Relaxed structures from a DFT study of a free-standing (101) film of 8 cation layers cut from polar orthorhombic (Pca21) ZrO2; polar axis c, with 1 × (O replaced by 2 F) on each face per 37 Å² cell, faces named by its polarization as cut

They can include metastable forms, forms that only their symmetry keeps from distorting, and reference structures, such as a clean host or a free molecule. Many lattices were held, and may come from another functional. Learned potentials proposed many of the starting structures, and made any amorphous part.

A film (4 F, 30 O and 16 Zr atoms), relaxed in r2SCAN+rVV10:
50
Lattice="5.0622 0 0 0 7.3253 0 0 0 30.4" pbc="T T F"
F 0.899 0.519 7.023
F 4.654 2.879 8.556
O 2.457 5.725 8.698
Zr 1.287 0.086 8.846
O 0.022 5.682 9
O 2.154 2.077 9.124
Zr 1.255 4.017 9.11
O 4.884 0.58 10.219
Zr 3.765 5.822 10.485
Zr 3.624 2.141 10.584
O 2.535 4.137 10.693
O 2.41 0.055 10.79
O 0.005 3.764 10.816
O 4.812 6.06 12.25
O 2.417 2.184 12.282
Zr 1.186 0.237 12.507
Zr 1.207 3.849 12.542
O 4.95 1.866 12.626
O 2.238 5.608 12.808
O 2.436 0.419 14.13
O 4.905 4.059 14.068
Zr 3.697 5.723 14.239
Zr 3.729 2.033 14.291
O 4.975 0.015 14.495
O 2.402 3.632 14.459
O 5.015 2.185 15.916
O 2.523 5.88 15.952
Zr 1.204 0.16 16.117
Zr 1.236 3.799 16.174
O 2.493 1.776 16.283
O 0.017 5.456 16.33
O 2.681 3.913 17.618
O 5.038 0.323 17.773
Zr 3.749 1.954 17.9
Zr 3.729 5.669 17.87
O 2.513 0.005 18.127
O 0.109 3.468 18.161
O 2.526 2.13 19.619
O 4.935 5.763 19.592
O 2.406 5.385 19.725
Zr 1.321 0.055 19.835
Zr 1.182 3.697 19.912
O 0.051 1.611 20.179
O 2.789 0.118 21.296
Zr 3.691 5.498 21.302
O 4.927 3.837 21.399
Zr 3.661 2.106 21.564
O 2.491 3.788 21.711
F 0.291 6.639 21.856
F 4.1 1.678 23.377

A film (4 F, 30 O and 16 Zr atoms), relaxed in r2SCAN+rVV10:
50
Lattice="5.0622 0 0 0 7.3253 0 0 0 30.4" pbc="T T F"
F 1.111 7.094 6.98
F 2.732 4.698 8.577
O 4.847 1.987 8.662
Zr 1.005 0.274 8.824
O 2.228 1.997 8.891
Zr 0.986 3.619 9.123
O 0.199 5.589 9.261
O 2.747 7.108 9.883
Zr 3.55 1.81 10.399
Zr 3.607 5.425 10.544
O 0.15 0.556 10.805
O 4.81 3.494 10.784
O 2.276 3.748 10.811
O 4.813 5.643 12.245
O 2.769 1.294 12.254
O 2.288 5.836 12.413
Zr 1.022 3.952 12.545
Zr 1.003 0.173 12.623
O 0.283 2.139 13.128
O 2.834 3.652 13.616
Zr 3.535 5.634 14.111
Zr 3.53 1.836 14.223
O 4.806 7.306 14.341
O 2.275 0.141 14.504
O 0.304 4.543 14.463
O 4.806 2.148 15.898
O 2.835 5.071 15.939
O 2.275 2.308 16.061
Zr 1 0.452 16.18
Zr 1.005 3.981 16.29
O 0.303 5.962 16.785
O 2.817 0.15 17.272
Zr 3.536 2.116 17.778
Zr 3.554 5.661 17.858
O 4.82 3.778 17.988
O 0.241 0.997 18.148
O 2.283 3.972 18.158
O 2.686 1.731 19.597
O 4.809 5.868 19.591
O 2.281 6.122 19.619
Zr 1.078 4.192 19.858
Zr 1.022 0.481 20.002
O 0.219 2.507 20.516
O 2.736 4.027 21.138
Zr 3.52 5.997 21.28
O 4.763 0.293 21.511
Zr 3.541 2.016 21.578
O 2.321 0.305 21.742
F 0.207 4.92 21.825
F 3.657 2.528 23.42
